Relaxed surfaces of Ba6IrScAl4O15 (Pc)

Miller indices refer to the conventional cell with roughly a = 7.6 Å, b = 5.8 Å, c = 18.1 Å, beta = 90.5°. A slab's termination, or an adsorbate's site, needn't be the most stable one. Unless it was free, the lattice is the bulk crystal's, which may come from another functional.

A (100) slab (16 Al, 24 Ba, 4 Ir, 60 O and 4 Sc atoms), relaxed in r2SCAN with the first 44 atoms held:
108
Lattice="5.7481 0 0 0 18.0596 0 0 0 30.9164" pbc="T T F"
O 4.703 1.038 13.13
O 1.045 10.068 13.13
O 2.961 7.664 13.507
O 2.787 16.694 13.507
Al 1.419 3.484 13.642
Sc 4.316 6.045 13.627
Al 4.329 12.514 13.642
Sc 1.432 15.075 13.627
O 5.722 4.495 13.734
O 2.836 4.555 13.727
O 0.128 7.422 13.675
O 0.026 13.525 13.734
O 2.912 13.585 13.727
O 5.62 16.452 13.675
Al 1.48 8.556 13.828
Al 4.268 17.585 13.828
O 1.467 2.54 15.177
O 4.281 11.57 15.177
Ba 4.321 2.769 15.364
Ba 1.427 11.799 15.364
O 1.615 8.882 15.553
Ba 4.397 8.907 15.562
Ba 1.351 17.937 15.562
O 4.133 17.912 15.553
Ba 1.433 5.952 15.753
Ba 4.315 14.982 15.753
O 4.266 6.223 15.978
O 1.482 15.253 15.978
Al 4.261 0.172 17.267
O 0.037 4.219 17.304
O 2.905 4.158 17.341
Al 1.487 9.202 17.267
O 2.843 13.188 17.341
O 5.711 13.249 17.304
O 5.64 1.266 17.448
Ir 1.434 2.663 17.424
Al 4.325 5.232 17.442
O 0.108 10.296 17.448
Ir 4.314 11.693 17.424
Al 1.423 14.262 17.442
O 2.778 1.05 17.62
O 2.97 10.08 17.62
O 1.107 7.708 18.016
O 4.641 16.738 18.016
O 4.273 0.08 7.494
O 1.475 9.11 7.494
Ba 1.494 0.31 7.602
Ba 4.254 9.34 7.602
Ba 1.413 6.621 8.1
Ba 4.335 15.651 8.1
O 4.189 6.918 8.538
O 1.559 15.948 8.538
Al 4.326 0.732 9.127
Al 1.422 9.762 9.127
O 0.045 1.786 9.393
Ir 1.435 3.177 9.377
O 5.703 10.816 9.393
Ir 4.313 12.207 9.377
O 2.815 1.65 9.466
O 2.805 4.559 9.471
O 0.078 4.672 9.454
O 2.933 10.68 9.466
O 2.943 13.589 9.471
O 5.671 13.702 9.454
Al 4.305 5.584 9.678
Al 1.443 14.614 9.678
O 1.202 8.337 10.149
O 4.547 17.367 10.149
O 4.296 5.976 11.424
O 1.453 15.006 11.424
Ba 1.143 0.129 11.593
Ba 4.201 2.996 11.639
Ba 1.443 6.05 11.645
Ba 4.605 9.159 11.593
Ba 1.547 12.025 11.639
Ba 4.306 15.079 11.645
O 1.586 2.539 12.227
O 4.162 11.569 12.227
O 4.302 5.737 19.127
O 1.446 14.767 19.127
Ba 4.269 2.737 19.306
Ba 1.425 5.592 19.296
Ba 1.479 11.767 19.306
Ba 4.323 14.622 19.296
O 1.376 2.72 19.517
O 4.372 11.749 19.517
Ba 1.326 0.064 19.907
Ba 4.422 9.094 19.907
O 4.431 0.672 21.034
O 1.317 9.702 21.034
Sc 4.296 5.71 21.124
Sc 1.452 14.74 21.124
O 2.928 7.243 21.239
O 2.82 16.273 21.239
Al 1.385 3.228 21.269
O 0.04 7.102 21.31
Al 1.445 8.036 21.316
Al 4.363 12.258 21.269
O 5.708 16.132 21.31
Al 4.303 17.066 21.316
O 5.596 4.085 21.438
O 2.843 4.241 21.391
O 0.152 13.115 21.438
O 2.905 13.271 21.391
O 1.645 1.853 22.269
O 4.103 10.883 22.269
Ba 4.064 2.364 22.844
Ba 1.684 11.394 22.844

A (100) slab (16 Al, 24 Ba, 4 Ir, 60 O and 4 Sc atoms), relaxed in r2SCAN with the first 44 atoms held:
108
Lattice="5.7481 0 0 0 18.0596 0 0 0 30.9164" pbc="T T F"
O 4.703 1.038 13.13
O 1.045 10.068 13.13
O 2.961 7.664 13.507
O 2.787 16.694 13.507
Al 1.419 3.484 13.642
Sc 4.316 6.045 13.627
Al 4.329 12.514 13.642
Sc 1.432 15.075 13.627
O 5.722 4.495 13.734
O 2.836 4.555 13.727
O 0.128 7.422 13.675
O 0.026 13.525 13.734
O 2.912 13.585 13.727
O 5.62 16.452 13.675
Al 1.48 8.556 13.828
Al 4.268 17.585 13.828
O 1.467 2.54 15.177
O 4.281 11.57 15.177
Ba 4.321 2.769 15.364
Ba 1.427 11.799 15.364
O 1.615 8.882 15.553
Ba 4.397 8.907 15.562
Ba 1.351 17.937 15.562
O 4.133 17.912 15.553
Ba 1.433 5.952 15.753
Ba 4.315 14.982 15.753
O 4.266 6.223 15.978
O 1.482 15.253 15.978
Al 4.261 0.172 17.267
O 0.037 4.219 17.304
O 2.905 4.158 17.341
Al 1.487 9.202 17.267
O 2.843 13.188 17.341
O 5.711 13.249 17.304
O 5.64 1.266 17.448
Ir 1.434 2.663 17.424
Al 4.325 5.232 17.442
O 0.108 10.296 17.448
Ir 4.314 11.693 17.424
Al 1.423 14.262 17.442
O 2.778 1.05 17.62
O 2.97 10.08 17.62
O 1.107 7.708 18.016
O 4.641 16.738 18.016
O 4.15 0.081 7.507
O 1.598 9.111 7.507
Ba 1.398 0.311 7.603
Ba 4.35 9.341 7.603
Ba 1.476 6.622 8.112
Ba 4.272 15.652 8.112
O 4.35 6.921 8.54
O 1.398 15.951 8.54
Al 4.258 0.729 9.139
Al 1.49 9.759 9.139
O 2.758 1.72 9.444
O 5.745 1.696 9.432
Ir 1.408 3.176 9.397
O 0.003 10.726 9.432
O 2.99 10.75 9.444
Ir 4.34 12.205 9.397
O 0.077 4.593 9.467
O 2.801 4.654 9.503
O 5.672 13.623 9.467
O 2.947 13.684 9.503
Al 4.32 5.588 9.687
Al 1.428 14.617 9.687
O 1.378 8.325 10.165
O 4.37 17.355 10.165
O 4.368 5.986 11.431
O 1.38 15.015 11.431
Ba 1.107 0.122 11.58
Ba 4.206 3 11.635
Ba 1.476 6.058 11.648
Ba 4.641 9.152 11.58
Ba 1.542 12.03 11.635
Ba 4.272 15.087 11.648
O 1.597 2.53 12.231
O 4.151 11.559 12.231
O 4.302 5.737 19.127
O 1.446 14.766 19.127
Ba 4.269 2.738 19.306
Ba 1.424 5.593 19.295
Ba 1.479 11.768 19.306
Ba 4.324 14.623 19.295
O 1.376 2.72 19.516
O 4.372 11.75 19.516
Ba 1.325 0.063 19.904
Ba 4.423 9.092 19.904
O 4.432 0.673 21.033
O 1.317 9.703 21.033
Sc 4.295 5.711 21.124
Sc 1.453 14.741 21.124
O 2.928 7.243 21.239
O 2.82 16.273 21.239
Al 1.384 3.229 21.269
O 0.04 7.102 21.31
Al 1.445 8.037 21.315
Al 4.364 12.259 21.269
O 5.708 16.132 21.31
Al 4.303 17.067 21.315
O 5.596 4.086 21.438
O 2.843 4.241 21.39
O 0.152 13.115 21.438
O 2.905 13.271 21.39
O 1.643 1.854 22.27
O 4.105 10.884 22.27
Ba 4.063 2.364 22.843
Ba 1.685 11.394 22.843

A (100) slab (16 Al, 24 Ba, 4 Ir, 60 O and 4 Sc atoms), relaxed in r2SCAN with the first 44 atoms held:
108
Lattice="5.7481 0 0 0 18.0596 0 0 0 31.1143" pbc="T T F"
O 4.703 1.038 13.13
O 1.045 10.068 13.13
O 2.961 7.664 13.507
O 2.787 16.694 13.507
Al 1.419 3.484 13.642
Sc 4.316 6.045 13.627
Al 4.329 12.514 13.642
Sc 1.432 15.075 13.627
O 5.722 4.495 13.734
O 2.836 4.555 13.727
O 0.128 7.422 13.675
O 0.026 13.525 13.734
O 2.912 13.585 13.727
O 5.62 16.452 13.675
Al 1.48 8.556 13.828
Al 4.268 17.585 13.828
O 1.467 2.54 15.177
O 4.281 11.57 15.177
Ba 4.321 2.769 15.364
Ba 1.427 11.799 15.364
O 1.615 8.882 15.553
Ba 4.397 8.907 15.562
Ba 1.351 17.937 15.562
O 4.133 17.912 15.553
Ba 1.433 5.952 15.753
Ba 4.315 14.982 15.753
O 4.266 6.223 15.978
O 1.482 15.253 15.978
Al 4.261 0.172 17.267
O 0.037 4.219 17.304
O 2.905 4.158 17.341
Al 1.487 9.202 17.267
O 2.843 13.188 17.341
O 5.711 13.249 17.304
O 5.64 1.266 17.448
Ir 1.434 2.663 17.424
Al 4.325 5.232 17.442
O 0.108 10.296 17.448
Ir 4.314 11.693 17.424
Al 1.423 14.262 17.442
O 2.778 1.05 17.62
O 2.97 10.08 17.62
O 1.107 7.708 18.016
O 4.641 16.738 18.016
O 1.543 9.009 7.506
Ba 4.301 9.256 7.598
Ba 1.449 6.532 8.144
Ba 4.145 15.414 8.083
O 1.699 15.694 8.517
O 4.274 6.836 8.557
Al 1.465 9.678 9.13
O 0.001 10.708 9.384
Ir 4.327 12.091 9.406
O 2.985 10.555 9.491
O 5.631 13.619 9.525
O 0.112 4.651 9.639
O 2.932 13.457 9.611
O 2.796 4.641 9.692
Al 1.432 14.489 9.703
Al 4.283 0.792 9.802
Al 4.322 5.586 9.79
O 2.808 1.602 10.001
O 5.709 1.701 9.96
O 4.418 17.164 9.957
Ir 1.423 3.18 10.068
O 1.25 8.271 10.169
O 1.414 14.997 11.437
Ba 1.277 17.911 11.38
O 4.356 6.063 11.509
Ba 4.604 9.141 11.582
Ba 1.531 11.974 11.634
Ba 1.47 6.146 11.667
Ba 4.306 14.954 11.659
Ba 4.304 3.146 11.764
O 1.484 2.653 12.055
O 4.173 11.58 12.22
O 4.299 5.744 19.126
O 1.437 14.874 19.113
Ba 4.254 2.693 19.331
Ba 1.422 5.557 19.303
Ba 1.471 11.764 19.294
Ba 4.308 14.747 19.399
O 1.39 2.616 19.52
O 4.364 11.753 19.512
Ba 1.124 17.935 19.57
Ba 4.407 9.066 19.899
O 4.517 0.6 20.841
O 1.339 9.677 21.028
Sc 4.303 5.662 21.121
Sc 1.446 14.762 21.13
O 2.908 7.184 21.245
Al 4.354 12.274 21.249
Al 1.417 3.153 21.259
O 0.014 7.099 21.31
Al 1.438 8.006 21.311
O 2.892 4.125 21.375
O 5.675 4.094 21.389
O 0.138 13.149 21.41
O 2.889 13.289 21.371
O 2.788 16.32 21.438
O 5.746 16.186 21.552
Al 4.294 17.196 21.819
O 4.108 10.918 22.278
O 1.477 1.815 22.398
Ba 4.293 2.248 22.841
Ba 1.673 11.385 22.818
Ba 1.451 17.603 23.363
O 4.181 17.818 23.473
